Relaxed point defects in Y4C7 (P21/c)

Each is one defect in a periodic cell, named by the atoms that it adds and removes. Nearby atoms may have rearranged, and its site needn't be the most stable one. Unless it was free, the lattice is the bulk crystal's, which may come from another functional.

One C vacancy (C83Y48, charge -2), relaxed in r2SCAN:
131
Lattice="11.123 0 0.0024 0 12.6073 0 1.6116 0 13.619" pbc="T T T"
Y 2.711 3.005 0.121
Y 6.439 3.01 0.115
Y 10.127 3.014 0.107
C 10.241 11.117 0.644
C 0.824 4.945 0.653
C 4.517 4.912 0.687
C 8.287 4.98 0.687
C 2.795 11.13 0.7
C 6.478 11.165 0.691
Y 10.255 6.813 1.238
Y 0.886 0.168 1.469
Y 4.607 0.172 1.477
Y 8.309 0.155 1.453
Y 2.941 6.791 1.604
Y 6.667 6.796 1.606
C 1.231 4.997 1.91
C 4.952 4.986 1.931
C 8.684 5.009 1.954
C 0.982 8.402 2.037
C 8.447 8.458 2.035
C 4.747 8.456 2.093
C 2.721 1.76 2.402
C 6.437 1.779 2.397
C 10.132 1.773 2.393
Y 6.486 10.135 2.848
Y 10.172 10.089 2.833
Y 2.736 10.101 2.881
C 1.744 5.206 3.116
C 5.427 5.238 3.142
C 9.145 5.25 3.17
C 0.563 8.163 3.296
C 4.303 8.201 3.332
C 8.025 8.216 3.287
C 2.049 1.894 3.513
C 5.765 1.903 3.511
C 9.464 1.904 3.507
C 0.932 11.539 3.704
C 4.645 11.523 3.716
C 8.378 11.539 3.697
Y 7.32 3.832 3.943
Y 11.016 3.839 3.931
Y 3.608 3.819 3.951
C 7.392 8.086 4.428
C 3.646 8.072 4.453
C 11.139 8.154 4.485
C 9.008 2.143 4.748
C 1.591 2.14 4.751
C 5.306 2.136 4.753
C 1.409 11.286 4.915
C 5.125 11.271 4.927
C 8.838 11.275 4.914
Y 3.381 0.481 5.211
Y 7.088 0.478 5.204
Y 10.783 0.484 5.209
Y 1.794 6.5 5.343
Y 9.224 6.511 5.308
Y 5.51 6.491 5.361
C 3.553 4.826 6.138
C 7.26 4.833 6.149
C 10.973 4.828 6.139
C 1.857 11.213 6.155
C 5.571 11.205 6.169
C 9.262 11.202 6.161
Y 3.666 9.283 6.741
Y 11.098 9.269 6.747
Y 7.402 9.28 6.752
Y 1.689 3.3 6.914
Y 5.4 3.315 6.923
Y 9.089 3.311 6.916
C 3.476 1.384 7.48
C 7.181 1.381 7.468
C 10.879 1.381 7.475
C 1.775 7.743 7.543
C 9.254 7.735 7.542
C 5.514 7.781 7.5
Y 11 6.061 8.213
Y 3.558 6.107 8.292
Y 7.314 6.119 8.295
Y 1.956 12.104 8.434
Y 5.674 12.101 8.448
Y 9.356 12.103 8.451
C 3.915 1.311 8.722
C 7.61 1.321 8.715
C 11.329 1.319 8.715
C 7.472 10.431 8.922
C 3.749 10.452 8.9
C 11.18 10.46 8.917
C 1.687 4.544 9.193
C 5.396 4.521 9.198
C 9.121 4.541 9.217
Y 5.47 8.762 9.691
Y 9.288 8.727 9.791
Y 1.712 8.763 9.809
C 4.378 1.055 9.937
C 8.069 1.068 9.931
C 11.812 1.08 9.924
C 3.284 10.697 10.132
C 6.997 10.692 10.148
C 10.693 10.77 10.127
C 4.73 4.402 10.316
C 8.439 4.417 10.33
C 12.116 4.408 10.3
C 3.628 7.362 10.495
C 7.355 7.362 10.507
Y 2.556 2.501 10.762
Y 6.258 2.483 10.78
Y 9.961 2.485 10.767
C 2.602 10.847 11.237
C 6.296 10.844 11.242
C 9.965 10.997 11.186
C 11.085 7.813 11.318
C 11.668 4.131 11.532
C 4.274 4.155 11.554
C 7.969 4.153 11.556
C 4.074 7.619 11.717
C 7.764 7.629 11.738
Y 2.283 5.84 11.982
Y 6.056 5.826 12.042
Y 9.777 5.901 12.05
Y 4.431 12.433 12.168
Y 8.135 12.425 12.162
Y 11.854 12.439 12.153
C 11.692 7.603 12.591
C 2.496 1.487 12.948
C 6.191 1.486 12.956
C 9.908 1.501 12.961
C 4.501 7.696 12.962
C 8.082 7.671 13.018
Y 10.048 9.52 13.355
Y 2.593 9.606 13.497
Y 6.3 9.618 13.532

One C vacancy (C83Y48, charge +3, atomic moments summing to 0.4 μB), relaxed in r2SCAN:
131
Lattice="11.123 0 0.0024 0 12.6073 0 1.6116 0 13.619" pbc="T T T"
Y 2.687 2.999 0.098
Y 10.286 3.126 0.17
Y 6.194 3.175 0.198
C 4.468 4.915 0.641
C 8.191 4.829 0.662
C 0.807 4.899 0.651
C 2.836 11.133 0.674
C 6.562 11.186 0.666
C 10.214 11.176 0.681
Y 0.876 0.193 1.476
Y 4.618 0.188 1.477
Y 8.319 0.081 1.597
Y 2.988 6.813 1.601
Y 6.718 6.806 1.606
Y 10.419 6.812 1.617
C 1.248 4.985 1.9
C 4.929 5.005 1.885
C 8.66 4.966 1.893
C 1.075 8.469 2.078
C 4.785 8.459 2.062
C 8.497 8.463 2.068
C 10.076 1.815 2.326
C 2.712 1.785 2.376
C 6.453 1.791 2.351
Y 2.779 10.146 2.88
Y 6.47 10.11 2.9
Y 10.201 10.115 2.901
C 5.415 5.248 3.084
C 1.704 5.255 3.104
C 9.126 5.261 3.093
C 0.631 8.209 3.319
C 4.327 8.21 3.301
C 8.043 8.215 3.306
C 2.036 1.911 3.487
C 5.775 1.91 3.465
C 9.443 1.922 3.468
C 8.364 11.549 3.704
C 0.943 11.563 3.701
C 4.663 11.557 3.696
Y 3.588 3.824 3.936
Y 7.302 3.833 3.932
Y 11.003 3.839 3.953
C 3.649 8.068 4.406
C 7.36 8.081 4.412
C 11.073 8.076 4.425
C 1.58 2.156 4.728
C 5.313 2.153 4.705
C 9.01 2.153 4.715
C 1.409 11.299 4.913
C 5.124 11.292 4.911
C 8.834 11.293 4.921
Y 3.37 0.498 5.191
Y 7.074 0.492 5.214
Y 10.791 0.504 5.213
Y 1.777 6.494 5.348
Y 5.483 6.494 5.34
Y 9.188 6.504 5.342
C 3.54 4.823 6.124
C 7.248 4.833 6.117
C 10.953 4.832 6.123
C 1.845 11.228 6.158
C 5.569 11.209 6.15
C 9.275 11.217 6.156
Y 3.66 9.287 6.697
Y 7.365 9.287 6.705
Y 11.082 9.29 6.718
Y 1.668 3.316 6.903
Y 5.374 3.313 6.903
Y 9.066 3.337 6.882
C 3.481 1.386 7.473
C 7.197 1.382 7.503
C 10.854 1.437 7.517
C 1.779 7.765 7.495
C 5.489 7.77 7.483
C 9.196 7.775 7.499
Y 3.558 6.105 8.267
Y 7.253 6.12 8.267
Y 10.965 6.123 8.272
Y 1.981 12.099 8.416
Y 5.658 12.114 8.42
Y 9.371 12.11 8.448
C 3.913 1.311 8.718
C 7.642 1.319 8.743
C 11.344 1.287 8.732
C 3.747 10.44 8.879
C 7.447 10.45 8.885
C 11.155 10.444 8.909
C 1.632 4.498 9.219
C 5.383 4.527 9.198
C 9.054 4.511 9.202
Y 1.734 8.758 9.685
Y 5.442 8.759 9.671
Y 9.151 8.763 9.686
C 4.372 1.042 9.934
C 11.792 1.016 9.952
C 8.119 1.062 9.96
C 3.305 10.677 10.116
C 6.985 10.69 10.114
C 10.689 10.712 10.136
C 4.696 4.384 10.299
C 8.376 4.413 10.323
C 12.095 4.371 10.338
Y 9.994 2.585 10.485
C 3.619 7.343 10.497
C 11.029 7.344 10.516
C 7.317 7.357 10.506
Y 2.54 2.464 10.744
Y 6.262 2.473 10.739
C 2.635 10.811 11.232
C 6.305 10.826 11.229
C 10.002 10.904 11.236
C 4.234 4.14 11.536
C 7.961 4.139 11.567
C 11.642 4.116 11.584
C 4.067 7.625 11.711
C 7.784 7.616 11.719
C 11.49 7.617 11.728
Y 2.316 5.823 11.995
Y 5.996 5.834 11.973
Y 9.739 5.802 12.033
Y 8.031 12.316 12.099
Y 12.004 12.288 12.093
Y 4.452 12.396 12.151
C 2.437 1.488 12.948
C 6.244 1.487 12.942
C 4.497 7.703 12.957
C 8.222 7.695 12.962
C 11.931 7.699 12.97
Y 2.644 9.583 13.529
Y 6.304 9.59 13.521
Y 10.033 9.624 13.509

One interstitial Y atom (C84Y49, charge +3), relaxed in r2SCAN:
133
Lattice="11.123 0 0.0024 0 12.6073 0 1.6116 0 13.619" pbc="T T T"
Y 10.123 2.972 0.067
C 8.248 4.898 0.649
C 0.757 4.937 0.65
C 4.478 5.091 0.688
C 2.828 11.114 0.665
C 6.528 11.097 0.66
C 10.237 11.141 0.676
Y 4.672 12.469 1.416
Y 8.356 0.117 1.456
Y 0.888 0.166 1.453
Y 4.596 2.806 1.613
Y 6.718 6.786 1.602
Y 10.385 6.802 1.613
Y 2.909 6.857 1.604
C 1.199 5.009 1.899
C 8.653 4.979 1.907
C 4.879 5.177 1.946
C 4.771 8.438 2.069
C 1.031 8.482 2.069
C 8.482 8.455 2.079
C 6.511 1.692 2.435
C 10.121 1.77 2.37
C 2.624 1.888 2.39
Y 2.746 10.105 2.899
Y 6.487 10.079 2.906
Y 10.194 10.134 2.871
C 1.653 5.281 3.111
C 9.086 5.267 3.121
C 5.374 5.198 3.167
C 0.595 8.223 3.313
C 4.314 8.194 3.306
C 8.038 8.196 3.319
C 9.449 1.915 3.48
C 1.999 1.981 3.54
C 5.823 1.858 3.553
C 4.65 11.521 3.699
C 8.364 11.538 3.691
C 0.951 11.587 3.672
Y 7.291 3.859 3.997
Y 10.961 3.859 3.951
Y 3.463 3.98 4.178
C 3.635 8.067 4.417
C 7.35 8.074 4.423
C 11.049 8.104 4.43
C 5.266 2.177 4.719
C 8.999 2.167 4.723
C 1.575 2.191 4.779
C 1.405 11.317 4.888
C 5.121 11.291 4.917
C 8.829 11.285 4.905
Y 3.367 0.494 5.198
Y 7.112 0.475 5.226
Y 10.764 0.505 5.183
Y 5.488 6.543 5.391
Y 9.174 6.52 5.359
Y 1.719 6.559 5.385
C 7.221 4.845 6.15
C 10.938 4.856 6.133
C 1.844 11.233 6.129
C 3.493 4.849 6.236
C 5.558 11.24 6.158
C 9.248 11.246 6.156
Y 3.648 9.317 6.705
Y 7.359 9.32 6.721
Y 11.053 9.328 6.709
Y 9.067 3.331 6.906
Y 1.609 3.34 6.977
Y 5.376 3.33 6.978
C 3.464 1.393 7.49
C 7.18 1.406 7.476
C 10.84 1.428 7.459
C 1.767 7.81 7.495
C 5.478 7.797 7.499
C 9.179 7.8 7.497
Y 7.254 6.147 8.289
Y 3.528 6.154 8.312
Y 10.948 6.153 8.281
Y 1.955 12.112 8.396
Y 5.661 12.136 8.44
Y 9.346 12.134 8.415
C 3.921 1.322 8.729
C 7.59 1.34 8.729
C 11.315 1.308 8.68
C 3.733 10.474 8.875
C 7.435 10.468 8.896
C 11.138 10.474 8.875
C 1.648 4.564 9.204
C 5.404 4.554 9.208
C 9.09 4.555 9.169
Y 1.712 8.809 9.684
Y 5.418 8.802 9.689
Y 9.126 8.791 9.691
C 11.787 1.028 9.888
C 4.396 1.081 9.944
C 8.032 1.063 9.949
C 3.287 10.716 10.114
C 6.977 10.717 10.13
C 10.684 10.704 10.111
C 4.687 4.413 10.283
C 8.426 4.412 10.278
C 12.082 4.412 10.306
C 3.585 7.383 10.506
C 7.291 7.378 10.524
C 11.02 7.381 10.505
Y 2.502 2.472 10.643
Y 9.98 2.47 10.635
Y 6.24 2.5 10.847
C 2.621 10.844 11.232
C 10.008 10.822 11.224
C 6.294 10.868 11.236
C 7.99 4.148 11.519
C 11.631 4.147 11.537
C 4.186 4.17 11.504
C 4.047 7.642 11.716
C 7.774 7.623 11.733
C 11.474 7.647 11.721
Y 2.269 5.847 11.976
Y 5.999 5.828 12.003
Y 9.742 5.834 11.994
Y 8.205 12.338 12.106
Y 4.415 12.396 12.148
Y 11.853 12.378 12.096
C 9.962 1.429 12.854
C 2.437 1.473 12.87
C 4.49 7.718 12.956
C 8.229 7.688 12.97
C 11.905 7.707 12.967
C 6.191 1.64 13.161
Y 8.412 2.942 13.536
Y 6.324 9.522 13.474
Y 2.599 9.601 13.5
Y 10.044 9.57 13.509
Y 3.944 3.049 13.562

One interstitial C atom (C85Y48, charge +3, atomic moments summing to 0.6 μB), relaxed in r2SCAN:
133
Lattice="11.123 0 0.0024 0 12.6073 0 1.6116 0 13.619" pbc="T T T"
Y 2.728 3.037 0.103
Y 6.404 3.007 0.104
Y 10.08 3.047 0.098
C 0.82 4.894 0.665
C 4.562 4.88 0.67
C 8.22 4.903 0.67
C 10.76 11.048 0.674
C 0.985 11.135 0.696
C 6.55 11.106 0.673
C 2.336 11.209 0.722
Y 4.582 0.254 1.497
Y 8.181 0.315 1.533
Y 3.043 6.744 1.629
Y 10.403 6.748 1.604
Y 6.74 6.79 1.642
Y 0.836 0.616 1.697
C 1.255 4.967 1.909
C 4.989 4.973 1.914
C 8.65 4.975 1.916
C 1.107 8.366 2.004
C 4.784 8.48 2.047
C 8.52 8.496 2.063
C 2.804 1.837 2.438
C 6.384 1.757 2.398
C 10.024 1.868 2.399
Y 2.681 10.079 2.936
Y 6.482 10.141 2.872
Y 10.238 10.101 2.93
C 1.718 5.231 3.122
C 5.431 5.266 3.128
C 9.108 5.253 3.127
C 0.647 8.18 3.251
C 4.333 8.23 3.288
C 8.059 8.245 3.304
C 5.736 1.899 3.529
C 2.095 1.957 3.539
C 9.404 1.942 3.55
C 4.587 11.525 3.656
C 0.924 11.583 3.727
C 8.402 11.566 3.664
Y 7.293 3.833 3.964
Y 11 3.848 3.957
Y 3.614 3.866 3.967
C 3.652 8.089 4.393
C 7.372 8.096 4.403
C 11.102 8.13 4.382
C 1.571 2.157 4.748
C 8.984 2.15 4.796
C 5.301 2.151 4.763
C 1.398 11.315 4.939
C 5.083 11.285 4.866
C 8.835 11.299 4.89
Y 3.372 0.486 5.216
Y 7.085 0.477 5.24
Y 10.764 0.493 5.276
Y 1.762 6.498 5.338
Y 9.176 6.497 5.348
Y 5.486 6.507 5.351
C 3.536 4.842 6.146
C 7.244 4.843 6.138
C 10.945 4.839 6.135
C 5.532 11.231 6.109
C 1.841 11.23 6.175
C 9.224 11.233 6.153
Y 3.655 9.298 6.699
Y 7.352 9.303 6.721
Y 11.056 9.301 6.705
Y 1.662 3.327 6.934
Y 5.371 3.32 6.936
Y 9.071 3.326 6.947
C 3.462 1.396 7.486
C 7.161 1.387 7.494
C 10.883 1.401 7.521
C 1.774 7.789 7.468
C 5.485 7.782 7.496
C 9.187 7.795 7.487
Y 3.54 6.114 8.266
Y 7.252 6.123 8.275
Y 10.955 6.115 8.264
Y 5.636 12.111 8.418
Y 9.343 12.115 8.434
Y 1.947 12.112 8.451
C 3.891 1.314 8.729
C 7.601 1.311 8.736
C 11.327 1.311 8.76
C 3.732 10.44 8.874
C 7.412 10.457 8.93
C 11.121 10.461 8.901
C 1.668 4.536 9.199
C 9.081 4.545 9.211
C 5.386 4.55 9.211
Y 1.709 8.775 9.618
Y 5.426 8.775 9.676
Y 9.144 8.786 9.675
C 4.343 1.038 9.946
C 8.068 1.042 9.947
C 11.791 1.041 9.971
C 3.282 10.674 10.114
C 6.947 10.699 10.171
C 10.707 10.696 10.156
C 4.711 4.403 10.316
C 8.413 4.392 10.319
C 12.099 4.397 10.3
C 3.563 7.381 10.541
C 7.325 7.362 10.532
C 11.025 7.356 10.474
Y 2.536 2.496 10.748
Y 6.24 2.455 10.747
Y 9.944 2.459 10.75
C 2.605 10.801 11.226
C 6.273 10.813 11.287
C 10.084 10.807 11.303
C 11.649 4.139 11.538
C 4.266 4.137 11.556
C 7.976 4.112 11.559
C 4.138 7.537 11.716
C 7.811 7.616 11.728
C 11.481 7.579 11.685
Y 2.329 5.752 12.004
Y 6.091 5.753 12.024
Y 9.759 5.802 12.027
Y 4.369 12.464 12.138
Y 8.144 12.396 12.162
Y 11.889 12.467 12.161
C 4.635 7.606 12.946
C 6.162 1.426 12.968
C 9.908 1.439 12.973
C 2.472 1.516 12.978
C 11.872 7.599 12.955
C 8.28 7.721 12.969
Y 2.677 9.107 13.233
Y 6.496 9.451 13.446
Y 10.036 9.531 13.498

Y in place of one C atom (C83Y49, charge -1), relaxed in r2SCAN:
132
Lattice="11.123 0 0.0024 0 12.6073 0 1.6116 0 13.619" pbc="T T T"
Y 2.744 3.01 0.112
Y 6.455 3.011 0.126
Y 10.127 3.006 0.13
C 2.915 11.238 0.558
C 6.561 11.17 0.649
C 10.249 11.203 0.627
C 4.551 4.948 0.654
C 8.234 4.933 0.69
C 0.91 4.982 0.762
Y 0.877 0.216 1.439
Y 4.657 0.236 1.415
Y 2.98 6.896 1.406
Y 8.358 0.162 1.467
Y 6.682 6.8 1.622
Y 10.452 6.926 1.683
C 4.93 5.004 1.917
C 8.694 5.004 1.929
C 1.187 8.554 1.898
C 1.263 5.124 2.022
C 4.789 8.494 1.959
C 8.448 8.492 2.061
C 2.708 1.843 2.389
C 6.45 1.799 2.396
C 10.153 1.776 2.402
Y 2.862 10.284 2.627
Y 6.504 10.128 2.838
Y 10.293 10.014 2.93
C 5.389 5.236 3.139
C 9.16 5.226 3.142
C 4.384 8.311 3.221
C 1.639 5.47 3.259
C 7.994 8.182 3.288
C 2.034 1.935 3.505
C 5.755 1.922 3.495
C 9.459 1.899 3.503
C 1.032 11.573 3.648
C 4.724 11.616 3.647
C 8.405 11.528 3.677
Y 3.58 3.837 3.982
Y 7.294 3.841 3.957
Y 10.995 3.805 3.986
Y 1.492 7.928 3.967
C 7.25 7.964 4.339
C 3.873 8.302 4.423
C 10.578 8.258 4.626
C 5.278 2.147 4.729
C 8.994 2.136 4.737
C 1.572 2.127 4.753
C 1.448 11.248 4.869
C 5.142 11.299 4.862
C 8.825 11.269 4.902
Y 10.769 0.428 5.167
Y 3.356 0.453 5.158
Y 7.07 0.465 5.161
Y 9.196 6.536 5.319
Y 5.464 6.48 5.357
Y 1.659 6.026 5.787
C 1.836 11.157 6.127
C 5.555 11.178 6.109
C 3.53 4.713 6.214
C 7.185 4.766 6.16
C 9.226 11.222 6.158
C 10.926 4.666 6.259
Y 3.64 9.248 6.707
Y 7.35 9.25 6.68
Y 10.966 9.238 6.696
Y 5.391 3.257 6.933
Y 9.021 3.252 6.933
Y 1.619 3.082 7.032
C 3.462 1.295 7.444
C 10.866 1.293 7.45
C 7.163 1.327 7.457
C 1.802 7.739 7.481
C 5.477 7.737 7.51
C 9.113 7.69 7.596
Y 3.599 6.061 8.345
Y 7.258 6.107 8.269
Y 10.836 6.041 8.394
Y 1.91 12.071 8.392
Y 5.623 12.095 8.373
Y 9.33 12.087 8.398
C 3.9 1.296 8.69
C 7.611 1.295 8.699
C 11.309 1.283 8.695
C 7.418 10.433 8.833
C 3.73 10.44 8.852
C 11.128 10.457 8.895
C 1.674 4.501 9.218
C 5.396 4.496 9.227
C 9.054 4.481 9.204
Y 1.706 8.77 9.628
Y 5.431 8.773 9.666
Y 9.116 8.773 9.7
C 4.404 1.103 9.896
C 8.11 1.086 9.908
C 11.819 1.099 9.902
C 3.27 10.715 10.081
C 6.979 10.718 10.067
C 10.666 10.715 10.128
C 4.714 4.395 10.337
C 8.418 4.4 10.34
C 12.137 4.406 10.343
C 3.553 7.352 10.451
C 7.292 7.373 10.512
C 11.017 7.366 10.516
Y 6.292 2.494 10.744
Y 2.566 2.493 10.775
Y 9.986 2.495 10.763
C 2.581 10.904 11.172
C 6.315 10.896 11.176
C 9.994 10.869 11.237
C 4.249 4.179 11.575
C 7.984 4.173 11.583
C 11.686 4.177 11.588
C 4.075 7.632 11.627
C 7.79 7.627 11.714
C 11.498 7.634 11.723
Y 6.071 5.807 12
Y 2.337 5.83 12.052
Y 9.767 5.831 12.079
Y 8.18 12.448 12.136
Y 11.857 12.429 12.139
Y 4.455 12.46 12.103
C 4.59 7.757 12.829
C 2.5 1.528 12.943
C 6.219 1.529 12.929
C 9.923 1.51 12.936
C 8.249 7.709 12.948
C 11.931 7.701 12.967
Y 2.596 9.639 13.444
Y 6.376 9.669 13.418
Y 10.052 9.64 13.525

Y in place of one C atom (C83Y49, charge +4, atomic moments summing to 0.6 μB), relaxed in r2SCAN:
132
Lattice="11.123 0 0.0024 0 12.6073 0 1.6116 0 13.619" pbc="T T T"
Y 2.764 2.947 0.145
Y 6.444 2.989 0.118
Y 10.13 2.955 0.149
C 4.52 4.905 0.674
C 8.221 4.926 0.652
C 2.83 11.126 0.676
C 6.536 11.125 0.67
C 10.262 11.112 0.665
C 0.797 4.807 0.845
Y 0.899 0.184 1.48
Y 4.62 0.176 1.485
Y 8.299 0.18 1.471
Y 6.687 6.804 1.629
Y 3.025 6.804 1.684
Y 10.398 6.758 1.754
C 4.953 4.974 1.916
C 8.633 4.961 1.899
C 1.286 4.976 2.06
C 1.074 8.458 2.088
C 4.772 8.465 2.113
C 8.492 8.451 2.073
C 10.124 1.738 2.385
C 2.733 1.755 2.396
C 6.423 1.756 2.392
Y 2.784 10.139 2.882
Y 6.483 10.13 2.872
Y 10.203 10.127 2.859
C 5.405 5.242 3.13
C 9.097 5.196 3.117
C 1.732 5.287 3.245
C 0.629 8.208 3.329
C 8.025 8.208 3.306
C 4.311 8.223 3.355
C 2.035 1.891 3.49
C 5.729 1.885 3.491
C 9.425 1.862 3.482
C 0.953 11.548 3.694
C 8.361 11.544 3.666
C 4.67 11.554 3.694
Y 3.595 3.803 3.94
Y 7.265 3.788 3.924
Y 10.99 3.758 3.884
C 11.056 8.031 4.427
C 7.319 8.076 4.4
C 3.615 8.078 4.453
C 1.568 2.129 4.725
C 5.276 2.134 4.731
C 8.966 2.107 4.716
C 1.403 11.257 4.904
C 5.101 11.259 4.911
C 8.808 11.258 4.876
Y 7.041 0.449 5.17
Y 3.354 0.471 5.173
Y 10.765 0.457 5.175
Y 9.084 6.474 5.236
Y 5.47 6.486 5.295
Y 1.756 6.464 5.391
C 10.886 4.767 6.038
C 3.538 4.823 6.131
C 7.229 4.813 6.115
C 1.847 11.151 6.143
C 9.242 11.16 6.118
C 5.523 11.16 6.158
Y 3.645 9.326 6.736
Y 7.326 9.311 6.675
Y 11.023 9.253 6.745
Y 8.991 3.197 6.865
Y 1.651 3.263 6.886
Y 5.362 3.257 6.905
C 7.175 1.348 7.448
C 10.892 1.356 7.447
C 3.47 1.395 7.451
C 5.42 7.747 7.505
C 9.119 7.741 7.463
C 1.653 7.695 7.713
Y 10.62 5.892 7.952
Y 3.757 6.072 8.156
Y 7.225 6.103 8.261
Y 9.303 12.147 8.324
Y 1.93 12.224 8.339
Y 5.653 12.124 8.414
C 3.923 1.343 8.694
C 7.602 1.32 8.701
C 11.296 1.331 8.707
C 11.047 10.536 8.836
C 7.411 10.424 8.876
C 3.732 10.517 8.892
C 1.55 4.432 9.126
C 5.387 4.519 9.224
C 9.028 4.484 9.176
Y 9.068 8.805 9.628
Y 5.389 8.766 9.7
Y 1.353 6.697 9.759
C 4.413 1.109 9.901
C 8.088 1.076 9.908
C 11.789 1.102 9.916
Y 1.653 9.349 9.94
C 6.965 10.685 10.12
C 10.607 10.747 10.094
C 3.39 10.9 10.125
C 12.127 4.35 10.326
C 4.721 4.414 10.342
C 8.415 4.411 10.326
C 7.311 7.38 10.5
C 3.451 7.4 10.564
Y 2.585 2.461 10.764
Y 6.284 2.497 10.753
Y 9.967 2.497 10.751
C 6.306 10.83 11.235
C 2.683 11.043 11.23
C 10.046 10.768 11.266
C 4.279 4.159 11.584
C 8.002 4.19 11.581
C 11.721 4.285 11.592
C 7.79 7.634 11.711
C 4.006 7.608 11.756
C 11.852 7.933 11.831
Y 6.106 5.795 12.053
Y 9.767 5.858 12.09
Y 8.137 12.433 12.146
Y 4.489 12.464 12.18
Y 11.856 12.455 12.16
Y 2.543 5.677 12.372
C 2.498 1.503 12.946
C 6.234 1.483 12.943
C 9.927 1.483 12.926
C 11.822 7.499 13.029
C 4.465 7.613 12.989
C 8.212 7.685 12.964
Y 6.325 9.623 13.526
Y 9.992 9.645 13.528
Y 2.639 9.668 13.546

C in place of one Y atom (C85Y47, charge -3), relaxed in r2SCAN:
132
Lattice="11.123 0 0.0024 0 12.6073 0 1.6116 0 13.619" pbc="T T T"
Y 2.694 2.983 0.092
Y 6.432 2.973 0.113
Y 10.121 2.982 0.099
C 0.846 4.933 0.64
C 4.523 4.939 0.665
C 8.253 4.919 0.676
C 2.822 11.128 0.672
C 6.534 11.117 0.671
C 10.245 11.142 0.677
Y 0.875 0.196 1.516
Y 4.586 0.19 1.475
Y 8.307 0.179 1.49
Y 2.959 6.785 1.583
Y 6.71 6.79 1.601
Y 10.414 6.78 1.622
C 1.239 4.96 1.906
C 5.002 4.965 1.897
C 8.696 4.958 1.923
C 4.771 8.412 2.049
C 1.069 8.448 2.063
C 8.501 8.444 2.072
C 2.734 1.772 2.26
C 6.495 1.731 2.418
C 10.05 1.849 2.39
Y 2.76 10.125 2.915
Y 6.477 10.117 2.866
Y 10.208 10.183 2.908
C 1.695 5.215 3.118
C 5.546 5.167 3.089
C 9.188 5.174 3.132
C 0.608 8.215 3.303
C 4.313 8.181 3.29
C 8.03 8.189 3.304
C 2.196 1.954 3.447
C 5.806 1.868 3.525
C 9.657 1.735 3.615
C 4.65 11.534 3.676
C 8.32 11.481 3.69
C 0.974 11.574 3.658
Y 3.655 3.851 3.943
Y 7.393 3.749 3.973
Y 11.07 3.664 4.09
C 7.344 8.041 4.404
C 3.652 8.069 4.41
C 11.059 8.091 4.416
C 1.913 2.295 4.69
C 5.346 2.121 4.753
C 8.797 11.207 4.909
C 1.332 11.328 4.895
C 5.121 11.291 4.891
C 9.389 1.896 4.959
Y 3.311 0.42 5.201
Y 7.164 0.427 5.211
Y 1.737 6.457 5.349
Y 5.479 6.459 5.339
Y 9.21 6.467 5.339
C 10.505 1.889 5.941
C 7.246 4.819 6.12
C 3.594 4.865 6.113
C 1.854 11.13 6.107
C 5.543 11.223 6.139
C 10.98 4.971 6.162
C 9.13 11.08 6.167
Y 3.617 9.288 6.694
Y 7.352 9.281 6.691
Y 11.057 9.337 6.677
Y 1.585 3.235 6.868
Y 5.359 3.299 6.902
Y 9.02 3.404 7.037
C 10.702 1.375 7.191
C 3.436 1.371 7.466
C 7.176 1.393 7.468
C 1.777 7.774 7.502
C 5.476 7.754 7.493
C 9.156 7.765 7.505
Y 3.537 6.099 8.26
Y 7.242 6.139 8.272
Y 10.973 6.142 8.279
Y 1.911 12.098 8.386
Y 5.641 12.111 8.404
Y 9.357 12.104 8.38
C 11.164 1.464 8.46
C 3.887 1.3 8.705
C 7.606 1.309 8.715
C 11.125 10.444 8.87
C 3.718 10.454 8.868
C 7.416 10.457 8.888
C 1.665 4.518 9.175
C 5.384 4.515 9.18
C 9.069 4.572 9.239
C 11.701 1.075 9.679
Y 1.719 8.776 9.664
Y 5.416 8.774 9.66
Y 9.125 8.773 9.671
C 8.064 1.045 9.927
C 4.377 1.058 9.913
C 3.258 10.704 10.106
C 6.956 10.7 10.125
C 10.671 10.696 10.11
C 4.707 4.386 10.288
C 8.396 4.414 10.347
C 12.124 4.405 10.295
C 3.595 7.36 10.494
C 7.291 7.366 10.504
C 11.012 7.381 10.516
Y 2.489 2.439 10.703
Y 9.973 2.491 10.659
Y 6.242 2.462 10.759
C 2.585 10.837 11.217
C 6.287 10.837 11.238
C 10.004 10.824 11.225
C 4.238 4.139 11.52
C 11.658 4.162 11.534
C 7.946 4.154 11.582
C 4.066 7.617 11.704
C 7.777 7.612 11.712
C 11.491 7.624 11.727
Y 2.331 5.796 12.017
Y 6.025 5.801 12.013
Y 9.759 5.8 12.031
Y 11.803 12.457 12.113
Y 4.405 12.417 12.158
Y 8.145 12.421 12.154
C 9.913 1.446 12.925
C 2.456 1.472 12.893
C 6.207 1.473 12.935
C 4.505 7.687 12.947
C 8.23 7.688 12.949
C 11.926 7.677 12.971
Y 2.588 9.645 13.523
Y 6.301 9.625 13.519
Y 10.033 9.627 13.526
